Relaxed structures from a DFT study of these cases:
- an O vacancy with 2 La in place of 2 Hf beside it near the interface of amorphous HfO2 on amorphous In3GaZn2O8
- an O vacancy near the interface of amorphous HfO2 on amorphous In3GaZn2O8

They can include metastable forms and reference structures, such as a clean host or a free molecule. Learned potentials proposed many of the starting structures, and made any amorphous part.

A periodic cell (Ga10Hf38In30La2O159Zn20, charge +3, net moment 1 μB), relaxed in r2SCAN:
259
Lattice="11 0 0 0 11 0 0 0 26.6804" pbc="T T T"
O 7.856 0.934 0.035
O 4.336 5.705 0.343
In 1.71 9.239 0.263
O 5.07 10.982 0.519
Ga 0.82 4.08 0.745
O 3.443 8.228 0.743
O 10.492 5.391 0.904
In 9.611 1.824 0.952
Zn 5.028 1.865 1.051
O 0.362 7.785 1.135
O 6.985 5.295 1.431
Zn 6.894 7.38 1.455
O 7.426 9.599 1.499
O 8.829 7.317 1.583
In 9.646 9.358 1.787
O 0.563 2.607 1.909
O 0.715 10.195 1.924
In 1.865 0.947 2.012
O 1.917 5.028 2.008
In 4.823 9.473 1.952
Zn 7.196 0.418 2.148
In 3.648 6.472 2.122
In 8.871 5.237 2.33
O 3.558 2.159 2.39
Zn 5.907 4.099 2.446
Ga 0.721 6.449 2.406
O 9.21 0.369 2.453
O 6.386 2.244 2.515
O 9.122 3.174 2.756
O 5.377 7.588 2.773
O 3.144 10.412 2.953
Zn 3.02 3.774 3.306
O 2.108 7.312 3.305
O 4.596 4.991 3.489
O 5.826 10.691 3.48
O 10.498 5.883 3.661
In 1.568 9.229 3.72
Zn 4.306 0.874 3.772
Zn 7.733 2.39 3.939
In 0.007 3.388 3.945
O 10.28 9.064 3.885
O 0.722 1.262 4.205
O 7.884 5.596 4.231
In 9.981 0.109 4.483
In 5.79 6.547 4.653
In 9.263 7.356 4.677
O 1.87 3.874 4.836
O 8.035 0.664 4.912
O 7.301 8.049 4.907
In 6.675 9.919 5.273
O 3.574 1.399 5.429
O 9.824 3.63 5.622
O 7.097 3.075 5.679
O 3.893 6.894 5.689
Ga 8.144 4.626 5.824
O 1.921 9.266 5.768
In 1.6 1.237 6.156
In 2.685 5.235 6.198
O 4.788 9.728 6.289
O 6.329 5.456 6.375
O 10.738 0.058 6.479
O 9.964 7.95 6.535
Ga 3.43 8.46 6.53
Ga 4.319 0.443 6.823
In 7.705 1.379 6.908
Zn 5.568 3.58 6.856
Zn 0.376 9.189 6.939
O 7.489 10.326 7.178
O 5.639 1.579 7.398
O 8.875 5.352 7.386
O 3.905 4.211 7.511
O 1.102 5.532 7.464
In 10.641 3.991 7.604
O 2.808 0.358 7.841
O 0.918 2.284 7.877
Ga 9.233 7.077 7.93
O 9.153 2.262 8.039
Zn 6.504 6.074 8.165
O 2.99 8.096 8.308
In 10.434 0.569 8.534
O 6.434 4.077 8.769
O 7.638 7.576 8.766
O 0.599 9.747 8.831
Zn 1.549 6.734 8.95
In 7.122 9.698 9.097
Zn 2.281 1.995 9.249
O 10.508 7.019 9.278
Zn 5.502 1.275 9.395
In 2.738 9.862 9.449
In 8.094 3.255 9.648
In 4.463 4.481 9.58
O 5.058 10.354 9.638
O 7.369 1.115 9.742
O 10.039 4.23 9.696
O 9.161 10.018 9.711
O 5.407 6.471 9.797
O 4.127 2.456 9.868
O 2.792 5.692 10.196
Ga 10.615 8.797 10.242
O 10.543 1.169 10.517
O 2.418 0.497 10.65
Ga 9.84 5.883 10.733
O 1.462 8.023 10.721
In 3.849 7.341 10.911
O 1.793 3.013 11.034
In 7.087 7.123 11.039
O 8.021 5.257 11.137
In 8.653 0.468 11.288
O 9.249 7.632 11.333
O 6.822 9.201 11.25
In 10.736 3.051 11.424
Ga 5.262 10.182 11.624
O 8.596 2.642 11.701
O 3.661 9.204 11.688
Zn 0.923 0.36 11.802
In 3.619 1.976 11.894
O 4.3 4.124 12.038
In 2.211 4.821 12.032
O 10.973 5.134 12.022
O 10.863 9.738 12.017
O 5.519 0.99 12.293
O 5.397 6.839 12.516
Zn 7.667 3.993 12.566
In 1.349 8.325 12.809
O 10.852 1.533 13.069
In 9.175 8.763 13.123
O 8.287 10.775 13.248
Ga 5.087 5.191 13.299
O 2.592 0.821 13.392
O 2.441 6.537 13.377
O 5.346 9.958 13.724
O 1.827 3.677 13.765
O 10.714 7.656 13.948
O 6.56 4.216 13.993
O 7.725 7.621 14.04
Zn 5.897 8.104 13.996
Hf 6.364 0.639 14.273
Zn 3.463 10.278 14.287
La 0.197 5.431 14.407
Zn 9.705 0.671 14.544
Hf 1.349 1.944 14.579
O 2.209 8.809 14.712
O 10.465 2.928 14.831
O 4.348 5.41 14.988
O 5.061 2.025 15.132
O 0.375 0.091 15.405
O 8.06 1.204 15.41
Hf 3.117 7.059 15.422
Zn 8.275 6.872 15.674
O 4.872 8.075 15.663
Hf 5.577 3.981 15.94
O 1.695 5.822 16.152
O 3.117 10.73 16.223
O 5.992 10.876 16.21
O 2.329 2.288 16.28
O 9.878 6.023 16.339
La 8.951 3.722 16.423
O 6.908 5.466 16.49
Hf 1.294 9.783 16.665
Hf 4.212 1.217 16.915
O 6.896 2.842 16.957
O 7.528 8.043 17.07
Hf 5.698 9.031 17.238
O 2.473 8.002 17.338
Hf 7.584 0.923 17.425
O 4.285 3.582 17.407
O 10.753 8.361 17.38
O 0.105 4.109 17.613
O 9.343 10.721 17.627
Hf 0.551 6.454 17.731
Hf 2.024 3.407 17.918
O 9.188 2.09 18.236
Hf 8.979 8.86 18.346
O 5.742 1.221 18.442
Hf 6.888 6.169 18.418
O 5.205 7.461 18.439
O 1.218 10.739 18.435
O 8.487 4.737 18.499
O 4.376 9.97 18.529
O 7.123 10.064 18.599
O 3.281 1.895 18.705
O 2.101 5.228 18.836
Hf 10.417 0.592 19.213
O 0.849 2.2 19.163
O 5.829 4.892 19.356
Hf 3.455 8.221 19.374
Hf 5.155 3.042 19.475
Hf 10.122 3.68 19.471
O 10.612 5.882 19.537
O 8.26 7.263 19.517
O 1.364 7.756 19.75
O 9.944 9.555 19.986
Hf 2.418 0.725 20.134
Hf 5.805 10.735 20.117
O 6.754 2.486 20.506
O 8.602 4.518 20.629
O 9.755 1.972 20.704
Hf 1.458 5.828 20.699
O 3.527 6.668 20.698
O 2.622 9.74 20.739
O 4.42 1.079 20.791
O 4.994 9.064 20.924
O 0.552 0.216 21.01
O 4.191 3.708 21.142
O 0.382 4.029 21.119
Hf 9.232 6.368 21.139
Hf 0.616 9.111 21.225
O 7.245 10.706 21.463
O 2.211 1.954 21.771
O 0.018 7.011 21.908
Hf 7.454 3.474 22.019
Hf 0.222 2.136 22.13
O 7.992 7.624 22.121
Hf 4.341 5.513 22.2
O 6.358 5.196 22.377
O 2.215 5.64 22.573
Hf 3.84 9.123 22.612
Hf 4.078 2.164 22.672
Hf 8.128 9.545 22.708
O 1.894 8.575 22.834
O 10.146 9.434 22.809
O 8.803 5.286 23.004
O 4.121 0.026 23.137
O 6.154 2.373 23.262
O 8.865 2.58 23.296
O 4.755 7.359 23.29
O 4.004 4.076 23.626
O 0.552 0.666 23.747
O 0.399 3.246 23.846
Hf 7.21 6.566 23.791
Hf 1.325 6.872 23.861
O 7.196 8.628 24.293
O 8.554 10.907 24.318
O 3.182 1.85 24.584
Hf 9.689 4.198 24.556
Hf 7.46 1.707 24.702
Hf 10.463 10.239 24.715
O 6.09 0.18 24.92
O 10.899 5.894 24.896
O 3.703 9.182 24.883
O 5.736 5.79 25.012
O 2.769 6.304 25.096
Hf 4.085 0.111 25.265
Hf 1.141 1.888 25.287
O 0.542 8.49 25.257
O 8.401 6.218 25.439
O 8.023 3.486 25.525
Hf 3.837 4.292 25.598
Hf 4.46 7.364 25.606
Hf 7.236 9.871 26.068
O 10.807 0.552 26.228
O 10.568 3.118 26.209
O 9.245 9.121 26.222
O 5.295 3.114 26.315
O 2.145 3.502 26.291
Zn 6.73 4.676 26.309
Hf 10.004 7.097 26.343
O 2.361 0.299 26.522
O 6.008 8.285 26.612

A periodic cell (Ga10Hf38In30La2O159Zn20, charge +4), relaxed in r2SCAN:
259
Lattice="11 0 0 0 11 0 0 0 26.6804" pbc="T T T"
O 7.863 0.947 0.013
O 4.333 5.682 0.343
In 1.716 9.228 0.275
O 5.085 10.956 0.505
Ga 0.806 4.075 0.733
O 3.453 8.215 0.738
O 10.478 5.38 0.876
Zn 5.035 1.84 1.048
In 9.609 1.816 0.95
O 0.363 7.767 1.115
O 6.981 5.274 1.422
O 8.825 7.297 1.532
Zn 6.891 7.37 1.459
O 7.436 9.6 1.495
In 9.643 9.345 1.783
O 0.552 2.598 1.887
O 0.719 10.175 1.933
In 1.855 0.937 2.022
O 1.901 5.009 2.017
In 4.828 9.461 1.956
In 3.649 6.453 2.121
Zn 7.208 0.395 2.188
In 8.868 5.235 2.319
O 3.556 2.144 2.388
Zn 5.905 4.081 2.45
Ga 0.722 6.448 2.4
O 9.222 0.362 2.454
O 6.383 2.223 2.519
O 9.118 3.173 2.753
O 5.378 7.572 2.774
O 3.147 10.4 2.955
Zn 3.014 3.758 3.312
O 2.112 7.303 3.297
O 4.59 4.973 3.492
O 5.822 10.67 3.498
O 10.496 5.877 3.649
In 1.58 9.216 3.74
Zn 4.309 0.863 3.769
Zn 7.74 2.38 3.937
In 10.999 3.397 3.929
O 10.281 9.05 3.882
O 0.724 1.27 4.185
O 7.884 5.595 4.224
In 9.993 0.1 4.483
In 5.792 6.534 4.655
In 9.264 7.35 4.688
O 8.043 0.653 4.911
O 1.871 3.824 4.864
O 7.298 8.037 4.924
In 6.671 9.908 5.293
O 3.586 1.389 5.431
O 9.83 3.64 5.62
O 7.102 3.064 5.675
O 3.905 6.87 5.716
Ga 8.144 4.623 5.817
O 1.939 9.215 5.788
In 1.605 1.342 6.131
In 2.692 5.212 6.212
O 4.786 9.725 6.329
O 6.328 5.43 6.371
O 10.781 0.077 6.471
O 9.965 7.969 6.539
Ga 3.448 8.434 6.563
Ga 4.313 0.445 6.841
In 7.713 1.376 6.908
Zn 5.571 3.564 6.852
Zn 0.389 9.198 6.941
O 7.499 10.326 7.184
O 5.644 1.576 7.407
O 8.87 5.368 7.377
O 3.901 4.167 7.518
O 1.104 5.552 7.464
In 10.628 4.01 7.615
O 2.798 0.417 7.866
O 0.93 2.329 7.874
Ga 9.223 7.095 7.926
O 9.159 2.265 8.032
Zn 6.528 6.051 8.157
O 3.025 8.094 8.362
In 10.449 0.569 8.519
O 6.443 4.052 8.766
O 7.627 7.578 8.76
O 0.619 9.735 8.838
Zn 1.523 6.733 8.966
In 7.124 9.703 9.105
Zn 2.276 2.006 9.26
O 10.489 7.016 9.279
Zn 5.519 1.292 9.412
In 2.748 9.898 9.445
In 4.478 4.461 9.585
O 5.052 10.377 9.627
O 7.385 1.103 9.747
In 8.105 3.244 9.661
O 10.04 4.225 9.706
O 9.17 10.003 9.708
O 5.426 6.44 9.778
O 4.13 2.444 9.903
O 2.804 5.69 10.167
Ga 10.615 8.788 10.244
O 10.553 1.176 10.48
O 2.389 0.522 10.661
Ga 9.83 5.871 10.741
O 1.426 7.948 10.735
In 3.861 7.37 10.805
O 1.798 3.034 11.001
In 7.081 7.113 11.04
O 8.012 5.243 11.139
O 6.791 9.19 11.236
In 8.694 0.463 11.283
O 9.23 7.619 11.342
In 10.742 3.032 11.455
O 3.624 9.218 11.615
Ga 5.243 10.19 11.619
O 8.598 2.633 11.719
Zn 0.931 0.366 11.853
In 3.608 2.016 11.944
O 4.295 4.147 12.046
In 2.203 4.862 12.005
O 10.973 5.131 12.026
O 10.879 9.712 12.001
O 5.51 1.002 12.292
O 5.373 6.866 12.496
Zn 7.676 3.988 12.586
In 1.339 8.303 12.819
O 10.861 1.466 13.037
In 9.162 8.748 13.13
O 8.271 10.754 13.228
Ga 5.079 5.225 13.301
O 2.562 0.842 13.4
O 2.423 6.528 13.417
O 1.826 3.666 13.692
O 5.309 9.963 13.702
O 6.572 4.281 14.006
O 10.697 7.665 13.976
Zn 5.882 8.116 13.988
O 7.709 7.622 14.075
Hf 6.366 0.636 14.251
Zn 3.427 10.311 14.289
La 0.2 5.423 14.421
Zn 9.691 0.682 14.492
Hf 1.238 2.005 14.587
O 2.196 8.819 14.722
O 10.509 3.088 14.957
O 4.374 5.434 15.01
O 5.088 2.047 15.123
O 0.349 0.113 15.417
O 8.064 1.204 15.391
Hf 3.111 7.059 15.434
Zn 8.279 6.885 15.71
O 4.857 8.092 15.664
Hf 5.617 3.992 15.936
O 1.71 5.797 16.186
O 3.117 10.734 16.233
O 5.99 10.885 16.191
O 2.339 2.306 16.253
O 9.876 6.04 16.411
La 9.004 3.753 16.502
O 6.958 5.446 16.61
Hf 1.276 9.805 16.647
Hf 4.207 1.241 16.889
O 6.919 2.848 16.965
O 7.492 8.062 17.079
Hf 5.677 9.073 17.22
O 2.45 8 17.347
Hf 7.589 0.936 17.409
O 4.303 3.607 17.397
O 10.75 8.382 17.38
O 9.338 10.715 17.627
O 0.125 4.128 17.666
Hf 0.572 6.488 17.747
Hf 2.061 3.436 17.886
O 9.222 2.078 18.241
Hf 8.967 8.86 18.336
O 5.733 1.232 18.419
O 5.169 7.491 18.436
O 1.204 10.762 18.43
Hf 6.782 6.233 18.472
O 4.362 9.989 18.531
O 7.114 10.08 18.595
O 3.28 1.92 18.691
O 8.336 4.588 18.918
O 2.119 5.23 18.867
Hf 10.411 0.575 19.208
O 0.87 2.218 19.179
O 5.733 4.948 19.419
Hf 3.426 8.256 19.372
Hf 5.146 3.053 19.464
Hf 10.255 3.645 19.502
O 10.607 5.87 19.54
O 8.252 7.239 19.502
O 1.343 7.766 19.744
O 9.934 9.546 19.985
Hf 2.414 0.747 20.126
Hf 5.807 10.754 20.109
O 8.48 4.59 20.374
O 6.766 2.502 20.466
O 9.752 2.003 20.72
Hf 1.475 5.853 20.707
O 3.516 6.714 20.711
O 2.614 9.759 20.731
O 4.418 1.098 20.777
O 5.001 9.082 20.915
O 0.539 0.225 21.006
O 4.166 3.691 21.136
Hf 9.267 6.405 21.145
O 0.37 4.05 21.166
Hf 0.617 9.13 21.237
O 7.248 10.721 21.462
O 2.201 1.95 21.78
O 0.033 7.032 21.912
Hf 7.466 3.431 22.013
O 8.022 7.63 22.118
Hf 0.212 2.113 22.169
Hf 4.354 5.495 22.162
O 6.371 5.166 22.365
O 2.235 5.638 22.57
Hf 3.863 9.109 22.61
Hf 4.069 2.162 22.669
Hf 8.125 9.561 22.712
O 8.839 5.168 22.803
O 1.914 8.573 22.826
O 10.148 9.442 22.808
O 4.118 0.021 23.126
O 6.182 2.374 23.217
O 8.891 2.539 23.29
O 4.811 7.335 23.269
O 4.03 4.076 23.617
O 0.553 0.657 23.753
Hf 7.169 6.573 23.754
O 0.417 3.241 23.852
Hf 1.352 6.871 23.867
O 7.167 8.63 24.273
O 8.556 10.895 24.321
Hf 9.689 4.207 24.528
O 3.186 1.851 24.584
Hf 7.475 1.698 24.701
Hf 10.464 10.225 24.725
O 6.089 0.192 24.908
O 10.926 5.876 24.874
O 3.735 9.162 24.864
O 5.755 5.787 25.026
O 2.791 6.292 25.09
Hf 4.086 0.1 25.256
Hf 1.139 1.881 25.296
O 8.457 6.189 25.289
O 0.549 8.477 25.254
O 8.005 3.51 25.467
Hf 3.829 4.277 25.589
Hf 4.477 7.352 25.615
Hf 7.227 9.874 26.073
O 10.812 0.536 26.235
O 10.543 3.11 26.183
O 9.237 9.104 26.203
O 5.286 3.095 26.311
O 2.134 3.499 26.286
Zn 6.705 4.638 26.313
Hf 10.007 7.088 26.317
O 2.368 0.281 26.517
O 6.022 8.271 26.61

A periodic cell (Ga10Hf38In30La2O159Zn20), relaxed in r2SCAN:
259
Lattice="11 0 0 0 11 0 0 0 26.6804" pbc="T T T"
O 4.319 5.737 0.349
In 1.703 9.262 0.254
O 5.058 0 0.509
Ga 0.822 4.099 0.739
O 3.435 8.256 0.752
In 9.598 1.851 0.941
O 10.496 5.412 0.916
Zn 5.067 1.873 1.057
O 0.371 7.806 1.136
O 6.977 5.303 1.441
Zn 6.89 7.396 1.428
O 7.402 9.65 1.492
O 8.833 7.343 1.615
In 9.605 9.392 1.789
O 0.57 2.63 1.907
O 0.695 10.223 1.902
In 1.865 0.966 1.988
O 1.922 5.049 1.997
In 4.853 9.495 1.952
In 3.643 6.501 2.133
Zn 7.215 0.421 2.266
In 8.865 5.259 2.328
O 3.563 2.171 2.386
Ga 0.712 6.461 2.396
O 9.234 0.41 2.459
O 6.39 2.263 2.521
Zn 5.903 4.108 2.455
O 9.127 3.196 2.738
O 5.372 7.604 2.775
O 3.132 10.424 2.924
Zn 3.017 3.791 3.289
O 2.093 7.328 3.306
O 4.588 5.008 3.483
O 5.789 10.697 3.527
O 10.507 5.888 3.664
In 1.547 9.251 3.68
Zn 4.274 0.881 3.781
Zn 7.752 2.435 3.941
In 0.003 3.406 3.947
O 10.271 9.081 3.879
O 0.72 1.276 4.209
O 7.886 5.601 4.226
In 9.974 0.129 4.474
In 5.792 6.555 4.654
In 9.257 7.36 4.657
O 1.87 3.897 4.813
O 8.023 0.671 4.892
O 7.305 8.068 4.867
In 6.66 9.918 5.282
O 3.554 1.375 5.449
O 9.795 3.626 5.605
O 7.06 3.084 5.657
O 3.868 6.888 5.66
O 1.903 9.293 5.73
Ga 8.098 4.64 5.839
In 1.585 1.196 6.162
In 2.67 5.227 6.214
O 4.778 9.705 6.305
O 6.34 5.498 6.37
O 10.719 0.029 6.461
O 9.946 7.928 6.53
Ga 3.399 8.456 6.49
Ga 4.298 0.417 6.846
In 7.657 1.389 6.882
Zn 5.529 3.574 6.87
Zn 0.37 9.159 6.92
O 7.498 10.322 7.167
O 5.616 1.543 7.413
O 8.873 5.322 7.401
O 1.054 5.531 7.436
O 3.864 4.207 7.529
In 10.622 3.967 7.596
O 2.781 0.318 7.852
O 0.897 2.259 7.856
Ga 9.211 7.05 7.925
O 9.117 2.254 8.001
Zn 6.441 6.069 8.169
O 2.929 8.087 8.242
In 10.376 0.537 8.497
O 7.611 7.557 8.748
O 6.415 4.06 8.771
O 0.563 9.72 8.805
Zn 1.545 6.721 8.919
In 7.086 9.675 9.077
Zn 2.247 1.95 9.252
O 10.491 6.993 9.277
Zn 5.483 1.254 9.412
In 2.708 9.801 9.469
In 8.084 3.226 9.643
In 4.44 4.452 9.58
O 5.039 10.326 9.63
O 7.354 1.095 9.731
O 10.027 4.182 9.7
O 9.122 9.969 9.677
O 5.366 6.47 9.814
O 4.099 2.421 9.879
O 2.769 5.681 10.159
Ga 10.584 8.763 10.204
O 10.474 1.156 10.442
O 2.392 0.453 10.656
Ga 9.814 5.827 10.723
O 1.497 8.031 10.681
O 1.759 2.984 10.99
In 7.067 7.096 11.02
In 3.814 7.276 11.03
O 7.985 5.209 11.109
O 6.81 9.181 11.239
In 8.638 0.427 11.265
O 9.204 7.567 11.32
In 10.714 2.973 11.47
Ga 5.255 10.165 11.626
O 8.567 2.602 11.715
O 3.659 9.189 11.699
Zn 0.864 0.31 11.758
In 3.579 1.951 11.913
O 10.818 9.667 11.939
O 4.291 4.131 11.983
In 2.173 4.793 11.966
O 10.952 5.092 12.011
O 5.522 0.971 12.277
Zn 7.627 3.962 12.548
O 5.421 6.823 12.531
In 1.354 8.335 12.784
O 10.911 1.437 13.026
In 9.175 8.731 13.094
O 8.283 10.738 13.22
Ga 5.038 5.173 13.287
O 2.521 6.564 13.257
O 2.649 0.863 13.456
O 1.907 3.677 13.709
O 5.349 9.945 13.725
O 10.733 7.66 13.917
O 6.51 4.189 13.961
O 7.733 7.616 14.039
Zn 5.909 8.099 14.004
Hf 6.365 0.628 14.269
Zn 3.457 10.314 14.296
La 0.251 5.402 14.391
Zn 9.727 0.675 14.46
Hf 1.27 2.006 14.569
O 2.225 8.804 14.696
O 10.605 3.129 14.959
O 4.321 5.412 14.974
O 5.054 2.011 15.11
O 0.371 0.087 15.422
O 8.088 1.182 15.37
Hf 3.139 7.088 15.433
Zn 8.304 6.88 15.665
O 4.902 8.066 15.674
Hf 5.572 3.982 15.921
O 1.73 5.837 16.15
O 6.006 10.867 16.205
O 2.324 2.278 16.284
O 9.937 6.064 16.281
O 3.131 10.714 16.252
La 8.943 3.78 16.39
O 6.886 5.479 16.415
Hf 1.297 9.793 16.672
Hf 4.207 1.233 16.895
O 6.868 2.814 16.908
O 7.566 8.021 17.083
O 2.513 8.019 17.336
Hf 5.731 9.001 17.268
Hf 7.593 0.932 17.395
O 4.284 3.586 17.397
O 10.766 8.357 17.4
O 9.354 10.722 17.631
O 0.111 4.172 17.666
Hf 0.526 6.414 17.716
Hf 2.002 3.408 17.913
O 9.171 2.098 18.23
O 5.748 1.224 18.437
O 8.526 4.756 18.4
Hf 7.014 6.075 18.389
O 5.221 7.453 18.445
Hf 8.998 8.862 18.363
O 1.232 10.725 18.448
O 4.4 9.961 18.551
O 7.137 10.063 18.597
O 3.289 1.908 18.707
O 2.12 5.244 18.834
O 0.845 2.182 19.134
Hf 10.418 0.62 19.204
O 5.851 4.882 19.335
Hf 3.483 8.207 19.36
Hf 5.156 3.051 19.458
Hf 10.004 3.728 19.457
O 8.275 7.27 19.538
O 10.604 5.919 19.566
O 1.383 7.77 19.772
O 9.951 9.568 20.001
Hf 2.424 0.725 20.119
Hf 5.813 10.748 20.107
O 6.761 2.505 20.498
O 9.752 1.97 20.691
Hf 1.454 5.825 20.69
O 3.543 6.675 20.713
O 2.64 9.75 20.748
O 4.43 1.089 20.789
O 8.717 4.517 20.853
O 5.017 9.081 20.945
O 0.564 0.231 21.005
O 0.428 4.019 21.075
O 4.222 3.727 21.151
Hf 9.221 6.394 21.181
Hf 0.63 9.122 21.218
O 7.257 10.741 21.452
O 2.224 1.964 21.753
O 0.02 7.024 21.935
Hf 7.414 3.513 22.012
Hf 0.234 2.174 22.084
O 7.952 7.666 22.129
Hf 4.34 5.537 22.216
O 6.356 5.247 22.386
O 2.207 5.664 22.578
Hf 3.84 9.144 22.605
Hf 4.082 2.178 22.666
Hf 8.131 9.579 22.701
O 1.893 8.594 22.841
O 10.148 9.449 22.81
O 4.128 0.041 23.137
O 8.792 5.435 23.159
O 6.129 2.388 23.276
O 8.844 2.639 23.285
O 4.753 7.393 23.312
O 3.986 4.091 23.629
O 0.556 0.691 23.736
O 0.391 3.268 23.825
Hf 7.198 6.631 23.833
Hf 1.299 6.895 23.857
O 7.209 8.691 24.304
O 8.566 10.96 24.292
Hf 9.691 4.215 24.542
O 3.177 1.862 24.574
Hf 7.464 1.739 24.702
Hf 10.459 10.274 24.706
O 6.088 0.213 24.925
O 10.872 5.929 24.922
O 3.677 9.211 24.894
O 5.703 5.798 25.013
O 2.747 6.33 25.095
Hf 4.084 0.134 25.264
Hf 1.14 1.914 25.271
O 0.533 8.525 25.253
O 8.029 3.529 25.523
Hf 3.849 4.32 25.601
O 8.321 6.334 25.558
Hf 4.435 7.392 25.615
Hf 7.229 9.918 26.101
O 10.81 0.589 26.216
O 10.576 3.147 26.206
O 9.246 9.173 26.234
O 5.293 3.139 26.325
O 2.149 3.526 26.281
Zn 6.745 4.726 26.308
Hf 9.983 7.133 26.366
O 2.355 0.329 26.517
O 5.988 8.307 26.594
O 7.871 0.987 26.673
